Relaxed structures from a DFT study of HfI4 adsorbed on TiN(111), with a full layer of O in the places of the next N

They can include metastable forms and reference structures, such as a clean host or a free molecule. Learned potentials proposed many of the starting structures, and made any amorphous part.

A slab (HfI4N36O24Ti48), relaxed in r2SCAN+rVV10 with the first 48 atoms held:
113
Lattice="10.3475 0 0 -5.1737 8.9612 0 0 0 30" pbc="T T F"
O 1.725 0 5
O 6.898 0 5
O -0.862 1.494 5
O 4.311 1.494 5
O 1.725 2.987 5
O 6.898 2.987 5
O -0.862 4.481 5
O 4.311 4.481 5
O -3.449 5.974 5
O 1.725 5.974 5
O -0.862 7.468 5
O 4.311 7.468 5
Ti 3.449 0 5.95
Ti 8.623 0 5.95
Ti 0.862 1.494 5.95
Ti 6.036 1.494 5.95
Ti -1.725 2.987 5.95
Ti 3.449 2.987 5.95
Ti 0.862 4.481 5.95
Ti 6.036 4.481 5.95
Ti -1.725 5.974 5.95
Ti 3.449 5.974 5.95
Ti -4.311 7.468 5.95
Ti 0.862 7.468 5.95
N 0 0 7.17
N 5.174 0 7.17
N 2.587 1.494 7.17
N 7.761 1.494 7.17
N 0 2.987 7.17
N 5.174 2.987 7.17
N -2.587 4.481 7.17
N 2.587 4.481 7.17
N 0 5.974 7.17
N 5.174 5.974 7.17
N -2.587 7.468 7.17
N 2.587 7.468 7.17
Ti 1.725 0 8.389
Ti 6.898 0 8.389
Ti -0.862 1.494 8.389
Ti 4.311 1.494 8.389
Ti 1.725 2.987 8.389
Ti 6.898 2.987 8.389
Ti -0.862 4.481 8.389
Ti 4.311 4.481 8.389
Ti -3.449 5.974 8.389
Ti 1.725 5.974 8.389
Ti -0.862 7.468 8.389
Ti 4.311 7.468 8.389
N 3.45 0.001 9.609
N 8.623 0.002 9.609
N 0.863 1.494 9.609
N 6.037 1.496 9.609
N -1.724 2.989 9.609
N 3.45 2.988 9.609
N 0.864 4.482 9.609
N 6.037 4.482 9.61
N -1.723 5.976 9.609
N 3.45 5.976 9.609
N -4.311 7.469 9.609
N 0.864 7.469 9.609
Ti 0.002 0.002 10.82
Ti 5.176 0.003 10.817
Ti 2.587 1.495 10.819
Ti 7.761 1.497 10.818
Ti 0.001 2.989 10.817
Ti 5.174 2.99 10.82
Ti -2.586 4.484 10.82
Ti 2.589 4.483 10.82
Ti 0.002 5.977 10.818
Ti 5.175 5.977 10.822
Ti -2.586 7.469 10.82
Ti 2.589 7.47 10.82
N 1.726 0.003 12.059
N 6.899 0.003 12.057
N -0.861 1.497 12.057
N 4.312 1.496 12.057
N 1.726 2.988 12.058
N 6.9 2.989 12.058
N -0.86 4.483 12.057
N 4.313 4.483 12.06
N -3.447 5.977 12.059
N 1.726 5.977 12.058
N -0.86 7.47 12.057
N 4.313 7.47 12.06
Ti 3.456 0.013 13.3
Ti 8.631 0.011 13.302
Ti 0.87 1.506 13.303
Ti 6.044 1.505 13.303
Ti -1.717 2.998 13.303
Ti 3.457 3.001 13.305
Ti 0.868 4.493 13.3
Ti 6.042 4.495 13.297
Ti -1.719 5.986 13.305
Ti 3.458 5.986 13.3
Ti -4.305 7.478 13.3
Ti 0.869 7.479 13.303
O -0.002 0.006 14.225
O 5.175 0.001 14.228
O 2.587 1.494 14.23
O 7.761 1.496 14.23
O 0 2.988 14.228
O 5.172 2.984 14.225
O -2.581 4.483 14.224
O 2.585 4.478 14.224
O 0.002 5.976 14.23
O 5.175 5.976 14.237
O -2.581 7.468 14.224
O 2.585 7.473 14.224
I 6.44 3.777 17.461
I 2.659 5.98 17.463
I -3.889 8.151 17.461
Hf 5.186 5.969 18.309
I 5.191 5.969 20.968

A slab (HfI4N36O24Ti48), relaxed in r2SCAN+rVV10 with the first 48 atoms held:
113
Lattice="10.3475 0 0 -5.1737 8.9612 0 0 0 30" pbc="T T F"
O 1.725 0 5
O 6.898 0 5
O -0.862 1.494 5
O 4.311 1.494 5
O 1.725 2.987 5
O 6.898 2.987 5
O -0.862 4.481 5
O 4.311 4.481 5
O -3.449 5.974 5
O 1.725 5.974 5
O -0.862 7.468 5
O 4.311 7.468 5
Ti 3.449 0 5.95
Ti 8.623 0 5.95
Ti 0.862 1.494 5.95
Ti 6.036 1.494 5.95
Ti -1.725 2.987 5.95
Ti 3.449 2.987 5.95
Ti 0.862 4.481 5.95
Ti 6.036 4.481 5.95
Ti -1.725 5.974 5.95
Ti 3.449 5.974 5.95
Ti -4.311 7.468 5.95
Ti 0.862 7.468 5.95
N 0 0 7.17
N 5.174 0 7.17
N 2.587 1.494 7.17
N 7.761 1.494 7.17
N 0 2.987 7.17
N 5.174 2.987 7.17
N -2.587 4.481 7.17
N 2.587 4.481 7.17
N 0 5.974 7.17
N 5.174 5.974 7.17
N -2.587 7.468 7.17
N 2.587 7.468 7.17
Ti 1.725 0 8.389
Ti 6.898 0 8.389
Ti -0.862 1.494 8.389
Ti 4.311 1.494 8.389
Ti 1.725 2.987 8.389
Ti 6.898 2.987 8.389
Ti -0.862 4.481 8.389
Ti 4.311 4.481 8.389
Ti -3.449 5.974 8.389
Ti 1.725 5.974 8.389
Ti -0.862 7.468 8.389
Ti 4.311 7.468 8.389
N 3.45 0.001 9.609
N 8.624 0.002 9.61
N 0.864 1.495 9.61
N 6.037 1.495 9.609
N -1.724 2.989 9.608
N 3.45 2.988 9.608
N 0.863 4.482 9.609
N 6.037 4.482 9.61
N -1.724 5.975 9.61
N 3.45 5.976 9.61
N -4.311 7.469 9.609
N 0.863 7.469 9.608
Ti 0.002 0.001 10.819
Ti 5.177 0.002 10.82
Ti 2.59 1.496 10.82
Ti 7.763 1.497 10.819
Ti 0 2.989 10.818
Ti 5.173 2.99 10.819
Ti -2.586 4.483 10.82
Ti 2.588 4.481 10.817
Ti 0.002 5.977 10.82
Ti 5.176 5.978 10.819
Ti -2.586 7.47 10.819
Ti 2.587 7.47 10.82
N 1.726 0.002 12.058
N 6.899 0.001 12.059
N -0.861 1.497 12.058
N 4.312 1.496 12.058
N 1.725 2.988 12.057
N 6.9 2.991 12.058
N -0.861 4.483 12.058
N 4.313 4.482 12.058
N -3.448 5.977 12.058
N 1.725 5.976 12.058
N -0.86 7.47 12.059
N 4.313 7.47 12.057
Ti 3.457 0.013 13.299
Ti 8.628 0.012 13.296
Ti 0.868 1.505 13.303
Ti 6.042 1.505 13.293
Ti -1.717 2.999 13.307
Ti 3.457 2.997 13.305
Ti 0.869 4.494 13.299
Ti 6.043 4.492 13.305
Ti -1.717 5.986 13.299
Ti 3.455 5.986 13.296
Ti -4.305 7.478 13.306
Ti 0.869 7.481 13.311
O -0.001 0.002 14.226
O 5.175 0 14.231
O 2.587 1.495 14.23
O 7.761 1.5 14.222
O 0 2.988 14.229
O 5.172 2.989 14.23
O -2.586 4.482 14.229
O 2.585 4.477 14.222
O 0.001 5.976 14.229
O 5.175 5.977 14.227
O -2.584 7.47 14.224
O 2.589 7.466 14.228
I 7.542 0.242 17.475
I 3.636 5.029 17.478
I -3.722 8.204 17.49
Hf 4.206 7.482 18.347
I 4.193 7.479 21.008

A slab (HfI4N36O24Ti48), relaxed in r2SCAN+rVV10 with the first 48 atoms held:
113
Lattice="10.3475 0 0 -5.1737 8.9612 0 0 0 30" pbc="T T F"
O 1.725 0 5
O 6.898 0 5
O -0.862 1.494 5
O 4.311 1.494 5
O 1.725 2.987 5
O 6.898 2.987 5
O -0.862 4.481 5
O 4.311 4.481 5
O -3.449 5.974 5
O 1.725 5.974 5
O -0.862 7.468 5
O 4.311 7.468 5
Ti 3.449 0 5.95
Ti 8.623 0 5.95
Ti 0.862 1.494 5.95
Ti 6.036 1.494 5.95
Ti -1.725 2.987 5.95
Ti 3.449 2.987 5.95
Ti 0.862 4.481 5.95
Ti 6.036 4.481 5.95
Ti -1.725 5.974 5.95
Ti 3.449 5.974 5.95
Ti -4.311 7.468 5.95
Ti 0.862 7.468 5.95
N 0 0 7.17
N 5.174 0 7.17
N 2.587 1.494 7.17
N 7.761 1.494 7.17
N 0 2.987 7.17
N 5.174 2.987 7.17
N -2.587 4.481 7.17
N 2.587 4.481 7.17
N 0 5.974 7.17
N 5.174 5.974 7.17
N -2.587 7.468 7.17
N 2.587 7.468 7.17
Ti 1.725 0 8.389
Ti 6.898 0 8.389
Ti -0.862 1.494 8.389
Ti 4.311 1.494 8.389
Ti 1.725 2.987 8.389
Ti 6.898 2.987 8.389
Ti -0.862 4.481 8.389
Ti 4.311 4.481 8.389
Ti -3.449 5.974 8.389
Ti 1.725 5.974 8.389
Ti -0.862 7.468 8.389
Ti 4.311 7.468 8.389
N 8.622 0 9.602
N 0.864 1.494 9.617
N 6.038 1.487 9.612
N -1.719 2.981 9.613
N 3.45 2.99 9.619
N 0.88 4.498 9.598
N 6.043 4.471 9.591
N -1.722 5.977 9.621
N 3.448 5.983 9.612
N -4.316 7.475 9.612
N 0.864 7.467 9.619
N -1.744 8.956 9.601
Ti 5.124 0.004 10.797
Ti 2.592 1.481 10.837
Ti 0.026 3.038 10.788
Ti 5.201 2.985 10.819
Ti 7.752 4.456 10.805
Ti 5.196 5.932 10.793
Ti 0.016 5.968 10.845
Ti -2.609 7.473 10.849
Ti 10.295 0.016 10.864
Ti 7.789 1.447 10.862
Ti 2.595 4.509 10.85
Ti 2.607 7.522 10.878
N -0.831 1.544 11.999
N 6.905 2.985 12.034
N 4.341 7.415 12.003
N 1.685 8.954 12.018
N 1.721 0.006 12.069
N 4.308 1.492 12.067
N 1.725 3.004 12.07
N -0.859 4.49 12.061
N 4.304 4.477 12.054
N -3.445 5.98 12.054
N 1.721 5.979 12.075
N -0.875 7.473 12.075
Ti 6.059 1.448 13.162
Ti 0.81 1.487 13.243
Ti -1.683 2.951 13.157
Ti 5.994 4.561 13.227
Ti 3.46 6.042 13.243
Ti 0.899 7.506 13.238
Ti 3.473 2.995 13.316
Ti -1.734 5.993 13.319
Ti 5.95 7.524 13.252
Ti 3.446 0.001 13.399
Ti 0.883 4.485 13.417
O 5.161 0.002 14.211
O 2.592 1.494 14.223
O -0.001 2.996 14.215
O 2.599 4.482 14.232
O -0.014 5.955 14.228
O 5.169 5.995 14.221
O -2.615 7.464 14.226
O 10.227 0.051 14.263
O 5.308 2.983 14.33
O 7.664 4.384 14.36
O 2.61 7.509 14.382
O 7.741 1.63 14.46
Ti 3.417 8.927 15.202
Hf 6.881 3.103 15.899
I 6.41 0.564 17.11
I -1.213 3.601 17.347
I 4.708 8.186 17.331
I 5.028 4.322 17.44

A slab (HfI4N36O24Ti48), relaxed in rev-vdW-DF2 with the first 48 atoms held:
113
Lattice="10.362 0 0 -5.181 8.9737 0 0 0 30.042" pbc="T T F"
O 1.727 0 5.007
O 6.908 0 5.007
O -0.863 1.496 5.007
O 4.317 1.496 5.007
O 1.727 2.991 5.007
O 6.908 2.991 5.007
O -0.863 4.487 5.007
O 4.317 4.487 5.007
O -3.454 5.982 5.007
O 1.727 5.982 5.007
O -0.863 7.479 5.007
O 4.317 7.479 5.007
Ti 3.454 0 5.958
Ti 8.635 0 5.958
Ti 0.863 1.496 5.958
Ti 6.045 1.496 5.958
Ti -1.727 2.991 5.958
Ti 3.454 2.991 5.958
Ti 0.863 4.487 5.958
Ti 6.045 4.487 5.958
Ti -1.727 5.982 5.958
Ti 3.454 5.982 5.958
Ti -4.317 7.479 5.958
Ti 0.863 7.479 5.958
N 0 0 7.18
N 5.181 0 7.18
N 2.591 1.496 7.18
N 7.772 1.496 7.18
N 0 2.991 7.18
N 5.181 2.991 7.18
N -2.591 4.487 7.18
N 2.591 4.487 7.18
N 0 5.982 7.18
N 5.181 5.982 7.18
N -2.591 7.479 7.18
N 2.591 7.479 7.18
Ti 1.727 0 8.401
Ti 6.908 0 8.401
Ti -0.863 1.496 8.401
Ti 4.317 1.496 8.401
Ti 1.727 2.991 8.401
Ti 6.908 2.991 8.401
Ti -0.863 4.487 8.401
Ti 4.317 4.487 8.401
Ti -3.454 5.982 8.401
Ti 1.727 5.982 8.401
Ti -0.863 7.479 8.401
Ti 4.317 7.479 8.401
N 3.458 0.005 9.631
N 0.874 1.513 9.61
N 6.057 1.484 9.612
N -1.725 2.998 9.63
N 3.453 2.996 9.63
N 0.867 4.488 9.63
N 6.041 4.494 9.628
N -1.744 5.987 9.612
N 3.45 5.977 9.619
N 0.871 7.479 9.628
N 6.04 7.478 9.628
N 3.456 8.97 9.628
Ti 0.025 0.044 10.789
Ti 5.201 2.959 10.788
Ti 7.759 4.505 10.844
Ti -0.039 5.984 10.788
Ti 0.022 8.972 10.844
Ti 2.58 1.515 10.859
Ti 7.778 1.479 10.852
Ti 0.022 2.992 10.859
Ti 2.613 4.526 10.906
Ti 5.132 6 10.881
Ti 2.63 7.444 10.881
Ti -2.608 7.476 10.853
N 4.345 4.431 12.02
N 1.665 5.979 12.02
N 4.352 7.539 12.011
N 1.725 0.011 12.083
N 6.91 0.004 12.067
N -0.853 1.5 12.083
N 4.326 1.496 12.083
N 1.735 3.006 12.079
N 6.909 2.982 12.078
N -0.868 4.494 12.083
N -3.452 5.987 12.067
N -0.873 7.474 12.078
Ti 5.988 4.504 13.221
Ti 0.906 7.438 13.22
Ti 6.011 7.455 13.208
Ti 3.451 8.934 13.208
Ti 0.898 1.556 13.296
Ti 3.469 3.035 13.262
Ti 0.894 4.522 13.262
Ti 3.466 0.011 13.376
Ti 6.048 1.519 13.389
Ti -1.724 3.008 13.376
Ti -1.709 5.997 13.389
O 5.185 0.001 14.246
O -2.593 4.491 14.246
O 5.082 5.986 14.24
O 2.644 7.396 14.239
O 2.597 1.489 14.254
O 7.775 1.487 14.252
O -0.009 2.994 14.254
O 5.189 3.001 14.266
O 0.004 5.994 14.266
O -2.6 7.477 14.251
O 2.607 4.516 14.47
O 5.16 8.938 14.562
Ti 3.459 5.993 15.118
Hf 5.088 8.815 16.563
I 5.49 5.951 17.244
I 2.408 7.717 17.243
I 2.436 0.191 17.46
I -1.067 2.201 17.46

A slab (HfI4N36O24Ti48), relaxed in vdW-DF2 with the first 48 atoms held:
113
Lattice="10.6041 0 0 -5.3021 9.1834 0 0 0 30.744" pbc="T T F"
O 1.768 0 5.124
O 7.069 0 5.124
O -0.883 1.531 5.124
O 4.418 1.531 5.124
O 1.768 3.061 5.124
O 7.069 3.061 5.124
O -0.883 4.592 5.124
O 4.418 4.592 5.124
O -3.535 6.122 5.124
O 1.768 6.122 5.124
O -0.883 7.653 5.124
O 4.418 7.653 5.124
Ti 3.534 0 6.098
Ti 8.837 0 6.098
Ti 0.883 1.531 6.098
Ti 6.186 1.531 6.098
Ti -1.768 3.061 6.098
Ti 3.534 3.061 6.098
Ti 0.883 4.592 6.098
Ti 6.186 4.592 6.098
Ti -1.768 6.122 6.098
Ti 3.534 6.122 6.098
Ti -4.418 7.653 6.098
Ti 0.883 7.653 6.098
N 0 0 7.348
N 5.302 0 7.348
N 2.651 1.531 7.348
N 7.953 1.531 7.348
N 0 3.061 7.348
N 5.302 3.061 7.348
N -2.651 4.592 7.348
N 2.651 4.592 7.348
N 0 6.122 7.348
N 5.302 6.122 7.348
N -2.651 7.653 7.348
N 2.651 7.653 7.348
Ti 1.768 0 8.597
Ti 7.069 0 8.597
Ti -0.883 1.531 8.597
Ti 4.418 1.531 8.597
Ti 1.768 3.061 8.597
Ti 7.069 3.061 8.597
Ti -0.883 4.592 8.597
Ti 4.418 4.592 8.597
Ti -3.535 6.122 8.597
Ti 1.768 6.122 8.597
Ti -0.883 7.653 8.597
Ti 4.418 7.653 8.597
N 0.894 1.549 9.833
N 6.199 1.519 9.836
N -1.784 6.128 9.836
N 3.53 6.114 9.839
N 3.54 0.005 9.857
N -1.766 3.068 9.857
N 3.535 3.063 9.853
N 0.885 4.593 9.853
N 6.182 4.597 9.852
N 0.89 7.653 9.852
N 6.182 7.653 9.851
N 3.537 9.181 9.851
Ti 0.029 0.05 11.029
Ti 5.325 3.02 11.032
Ti -0.047 6.122 11.033
Ti 7.959 1.507 11.109
Ti 2.638 1.552 11.114
Ti 0.025 3.061 11.114
Ti 7.935 4.616 11.093
Ti 5.237 6.144 11.142
Ti -2.675 7.646 11.11
Ti 2.702 7.607 11.142
Ti 0.029 9.18 11.093
Ti 2.68 4.643 11.176
N 7.076 0.001 12.343
N 4.453 4.523 12.286
N -3.538 6.128 12.344
N 1.69 6.118 12.286
N 4.463 7.731 12.279
N 1.762 0.014 12.361
N -0.869 1.533 12.361
N 4.43 1.529 12.359
N 7.067 3.05 12.354
N 1.775 3.076 12.359
N -0.891 4.601 12.36
N -0.893 7.646 12.354
Ti 6.113 4.628 13.518
Ti 0.951 7.608 13.518
Ti 6.142 7.625 13.512
Ti 3.532 9.132 13.512
Ti 0.919 1.593 13.614
Ti 3.539 3.119 13.571
Ti 0.931 4.624 13.571
Ti 3.556 0.02 13.695
Ti -1.761 3.089 13.695
Ti 6.184 1.573 13.752
Ti -1.731 6.143 13.753
O 5.311 0.013 14.549
O -2.645 4.606 14.55
O 2.661 1.519 14.557
O 7.949 1.533 14.555
O -0.016 3.064 14.558
O 5.315 3.071 14.579
O 0.002 6.139 14.58
O 5.198 6.128 14.562
O 2.707 7.565 14.561
O -2.648 7.651 14.555
O 2.675 4.634 14.798
O 5.282 9.15 14.913
Ti 3.542 6.135 15.454
Hf 5.223 9.054 16.948
I 5.625 6.094 17.646
I 2.459 7.916 17.645
I 2.506 0.23 17.855
I -1.068 2.285 17.856

A slab (HfI4N36O24Ti48), relaxed in rev-vdW-DF2 with the first 48 atoms held:
113
Lattice="10.362 0 0 -5.181 8.9737 0 0 0 30.042" pbc="T T F"
O 1.727 0 5.007
O 6.908 0 5.007
O -0.863 1.496 5.007
O 4.317 1.496 5.007
O 1.727 2.991 5.007
O 6.908 2.991 5.007
O -0.863 4.487 5.007
O 4.317 4.487 5.007
O -3.454 5.982 5.007
O 1.727 5.982 5.007
O -0.863 7.479 5.007
O 4.317 7.479 5.007
Ti 3.454 0 5.958
Ti 8.635 0 5.958
Ti 0.863 1.496 5.958
Ti 6.045 1.496 5.958
Ti -1.727 2.991 5.958
Ti 3.454 2.991 5.958
Ti 0.863 4.487 5.958
Ti 6.045 4.487 5.958
Ti -1.727 5.982 5.958
Ti 3.454 5.982 5.958
Ti -4.317 7.479 5.958
Ti 0.863 7.479 5.958
N 0 0 7.18
N 5.181 0 7.18
N 2.591 1.496 7.18
N 7.772 1.496 7.18
N 0 2.991 7.18
N 5.181 2.991 7.18
N -2.591 4.487 7.18
N 2.591 4.487 7.18
N 0 5.982 7.18
N 5.181 5.982 7.18
N -2.591 7.479 7.18
N 2.591 7.479 7.18
Ti 1.727 0 8.401
Ti 6.908 0 8.401
Ti -0.863 1.496 8.401
Ti 4.317 1.496 8.401
Ti 1.727 2.991 8.401
Ti 6.908 2.991 8.401
Ti -0.863 4.487 8.401
Ti 4.317 4.487 8.401
Ti -3.454 5.982 8.401
Ti 1.727 5.982 8.401
Ti -0.863 7.479 8.401
Ti 4.317 7.479 8.401
N 8.634 0 9.617
N 0.865 1.496 9.63
N 6.047 1.489 9.625
N -1.722 2.985 9.626
N 3.455 2.994 9.632
N 0.88 4.505 9.612
N 6.051 4.476 9.605
N -1.724 5.986 9.633
N 3.453 5.992 9.625
N -4.322 7.486 9.626
N 0.866 7.478 9.632
N -1.746 8.969 9.615
Ti 5.135 0.003 10.812
Ti 0.026 3.039 10.803
Ti 5.205 2.99 10.837
Ti 7.765 4.465 10.824
Ti 5.202 5.943 10.808
Ti 10.314 0.015 10.876
Ti 2.594 1.486 10.852
Ti 7.797 1.453 10.875
Ti 2.598 4.512 10.863
Ti 0.013 5.978 10.859
Ti -2.61 7.483 10.862
Ti 2.609 7.528 10.89
N -0.835 1.542 12.018
N 4.344 7.431 12.021
N 1.692 8.967 12.037
N 1.724 0.006 12.084
N 4.315 1.493 12.082
N 1.728 3.007 12.086
N 6.915 2.989 12.051
N -0.86 4.496 12.077
N 4.309 4.485 12.068
N -3.45 5.991 12.068
N 1.724 5.987 12.089
N -0.874 7.482 12.091
Ti 6.067 1.451 13.184
Ti -1.685 2.956 13.178
Ti 6.006 4.559 13.238
Ti 0.813 1.49 13.264
Ti 3.478 2.999 13.335
Ti -1.736 6.002 13.34
Ti 3.47 6.043 13.259
Ti 0.897 7.517 13.257
Ti 5.962 7.529 13.268
Ti 3.451 0.002 13.409
Ti 0.884 4.491 13.422
O 5.174 0.002 14.241
O -0.004 2.998 14.245
O 5.176 6.001 14.248
O 10.248 0.049 14.292
O 2.595 1.497 14.252
O 2.603 4.487 14.261
O -0.014 5.964 14.256
O -2.617 7.474 14.255
O 5.308 2.99 14.356
O 7.68 4.396 14.387
O 2.613 7.511 14.409
O 7.749 1.633 14.488
Ti 3.421 8.935 15.231
Hf 6.894 3.116 15.935
I 6.422 0.567 17.141
I -1.218 3.626 17.393
I 4.703 8.193 17.372
I 5.02 4.315 17.479

A slab (HfI4N36O24Ti48), relaxed in vdW-DF2 with the first 48 atoms held:
113
Lattice="10.6041 0 0 -5.3021 9.1834 0 0 0 30.744" pbc="T T F"
O 1.768 0 5.124
O 7.069 0 5.124
O -0.883 1.531 5.124
O 4.418 1.531 5.124
O 1.768 3.061 5.124
O 7.069 3.061 5.124
O -0.883 4.592 5.124
O 4.418 4.592 5.124
O -3.535 6.122 5.124
O 1.768 6.122 5.124
O -0.883 7.653 5.124
O 4.418 7.653 5.124
Ti 3.534 0 6.098
Ti 8.837 0 6.098
Ti 0.883 1.531 6.098
Ti 6.186 1.531 6.098
Ti -1.768 3.061 6.098
Ti 3.534 3.061 6.098
Ti 0.883 4.592 6.098
Ti 6.186 4.592 6.098
Ti -1.768 6.122 6.098
Ti 3.534 6.122 6.098
Ti -4.418 7.653 6.098
Ti 0.883 7.653 6.098
N 0 0 7.348
N 5.302 0 7.348
N 2.651 1.531 7.348
N 7.953 1.531 7.348
N 0 3.061 7.348
N 5.302 3.061 7.348
N -2.651 4.592 7.348
N 2.651 4.592 7.348
N 0 6.122 7.348
N 5.302 6.122 7.348
N -2.651 7.653 7.348
N 2.651 7.653 7.348
Ti 1.768 0 8.597
Ti 7.069 0 8.597
Ti -0.883 1.531 8.597
Ti 4.418 1.531 8.597
Ti 1.768 3.061 8.597
Ti 7.069 3.061 8.597
Ti -0.883 4.592 8.597
Ti 4.418 4.592 8.597
Ti -3.535 6.122 8.597
Ti 1.768 6.122 8.597
Ti -0.883 7.653 8.597
Ti 4.418 7.653 8.597
N 8.836 0 9.835
N 6.187 1.521 9.848
N -1.76 3.055 9.848
N 0.903 4.61 9.835
N 6.192 4.583 9.823
N 3.534 6.13 9.848
N -4.422 7.66 9.848
N -1.787 9.177 9.837
N 0.888 1.532 9.854
N 3.536 3.063 9.859
N -1.765 6.124 9.861
N 0.883 7.651 9.856
Ti 5.241 0 11.065
Ti 10.54 0.019 11.136
Ti 2.657 1.513 11.108
Ti 7.99 1.47 11.139
Ti 0.033 3.124 11.057
Ti 5.341 3.058 11.078
Ti 2.656 4.621 11.126
Ti 7.941 4.556 11.067
Ti 0.019 6.111 11.118
Ti 5.327 6.073 11.056
Ti -2.675 7.66 11.124
Ti 2.676 7.721 11.152
N -0.849 1.592 12.284
N 7.079 3.055 12.324
N 4.417 4.587 12.348
N -3.531 6.121 12.346
N 4.45 7.594 12.287
N 1.718 9.178 12.305
N 1.763 0.009 12.363
N 4.418 1.53 12.361
N 1.766 3.083 12.364
N -0.885 4.597 12.357
N 1.763 6.13 12.371
N -0.898 7.66 12.371
Ti 6.214 1.49 13.479
Ti -1.732 3.015 13.479
Ti 0.827 1.52 13.553
Ti 3.572 3.072 13.641
Ti 6.129 4.699 13.572
Ti -1.782 6.131 13.641
Ti 3.535 6.215 13.569
Ti 0.928 7.694 13.556
Ti 6.083 7.731 13.569
Ti 0.905 4.59 13.811
Ti -1.771 9.179 13.797
O 5.284 0.004 14.552
O 10.478 0.052 14.607
O 2.665 1.527 14.563
O 0.002 3.076 14.56
O 2.659 4.596 14.573
O -0.012 6.095 14.569
O 5.295 6.152 14.556
O -2.678 7.656 14.565
O 5.444 3.069 14.663
O 7.838 4.49 14.7
O 2.68 7.707 14.734
O 7.939 1.676 14.838
Ti 3.508 9.162 15.564
Hf 7.037 3.213 16.322
I 6.505 0.628 17.56
I -1.293 3.815 17.808
I 5.122 4.501 17.837
I 4.813 8.504 17.779
